Relaxed structures: RbLiCdS2

In RbLiCdS2, a fraction x of the S atoms was replaced by Se. Every composition used one cell of 10 atoms with 4 of these sites, and the atoms and the lattice relaxed.

RbLiCdS2 (started in I-4m2), relaxed in rMS-RPBEl (VASP):
{"group": "F222", "cell": {"a": 6.043, "b": 6.052, "c": 14.36}, "sites": [["Cd", "4d", 0.25, 0.25, 0.75], ["Li", "4c", 0.25, 0.25, 0.25], ["Rb", "4a", 0, 0, 0], ["S", "8g", 0, 0, 0.3496]]}

Rb2Li2Cd2SeS3 (C2), relaxed in PBEsol (our DFT code):
{"group": "C2", "cell": {"a": 5.917, "b": 13.81, "c": 5.918, "beta": 90.27}, "sites": [["Cd", "4c", 0.2486, 0.7487, 0.2517], ["Li", "4c", 0.2462, 0.7474, 0.7465], ["Rb", "2a", 0, 0.0027, 0], ["Rb", "2b", 0, 0.5019, 0.5], ["S", "2a", 0, 0.6447, 0], ["S", "2b", 0, 0.1441, 0.5], ["S", "2b", 0, 0.8522, 0.5], ["Se", "2a", 0, 0.3623, 0]]}

Rb2Li2Cd2SeS3 (C2), relaxed in rMS-RPBEl (VASP):
{"group": "C2", "cell": {"a": 6.099, "b": 14.487, "c": 6.109, "beta": 90.24}, "sites": [["Cd", "4c", 0.2489, 0.749, 0.2509], ["Li", "4c", 0.2455, 0.7474, 0.7449], ["Rb", "2a", 0, 0.0025, 0], ["Rb", "2b", 0, 0.5014, 0.5], ["S", "2a", 0, 0.6508, 0], ["S", "2b", 0, 0.1503, 0.5], ["S", "2b", 0, 0.846, 0.5], ["Se", "2a", 0, 0.3563, 0]]}

RbLiCdSeS (C2221), relaxed in PBEsol (our DFT code):
{"group": "C222_1", "cell": {"a": 5.975, "b": 13.934, "c": 5.97}, "sites": [["Cd", "4a", 0.2468, 0.5, 0.5], ["Li", "4a", 0.242, 0.5, 0], ["Rb", "4b", 0, 0.2493, 0.75], ["S", "4b", 0, 0.398, 0.25], ["Se", "4b", 0, 0.1124, 0.25]]}

RbLiCdSeS (C2221), relaxed in rMS-RPBEl (VASP):
{"group": "C222_1", "cell": {"a": 6.167, "b": 14.644, "c": 6.15}, "sites": [["Cd", "4a", 0.2487, 0.5, 0.5], ["Li", "4a", 0.2373, 0.5, 0], ["Rb", "4b", 0, 0.2491, 0.75], ["S", "4b", 0, 0.4046, 0.25], ["Se", "4b", 0, 0.1063, 0.25]]}

Rb2Li2Cd2Se3S (C2), relaxed in PBEsol (our DFT code):
{"group": "C2", "cell": {"a": 6.018, "b": 14.059, "c": 6.019, "beta": 90.24}, "sites": [["Cd", "4c", 0.2483, 0.7489, 0.2481], ["Li", "4c", 0.2457, 0.7474, 0.754], ["Rb", "2a", 0, 0.0016, 0], ["Rb", "2b", 0, 0.5009, 0.5], ["S", "2a", 0, 0.6478, 0], ["Se", "2a", 0, 0.3598, 0], ["Se", "2b", 0, 0.1381, 0.5], ["Se", "2b", 0, 0.8593, 0.5]]}

Rb2Li2Cd2Se3S (C2), relaxed in rMS-RPBEl (VASP):
{"group": "C2", "cell": {"a": 6.201, "b": 14.76, "c": 6.221, "beta": 90.19}, "sites": [["Cd", "4c", 0.249, 0.7493, 0.2494], ["Li", "4c", 0.2444, 0.7471, 0.7568], ["Rb", "2a", 0, 0.0015, 0], ["Rb", "2b", 0, 0.5004, 0.5], ["S", "2a", 0, 0.6546, 0], ["Se", "2a", 0, 0.3534, 0], ["Se", "2b", 0, 0.1444, 0.5], ["Se", "2b", 0, 0.853, 0.5]]}

RbLiCdSe2 (started in I-4m2), relaxed in rMS-RPBEl (VASP):
{"group": "F222", "cell": {"a": 6.252, "b": 6.257, "c": 14.917}, "sites": [["Cd", "4d", 0.25, 0.25, 0.75], ["Li", "4c", 0.25, 0.25, 0.25], ["Rb", "4a", 0, 0, 0], ["Se", "8g", 0, 0, 0.3528]]}
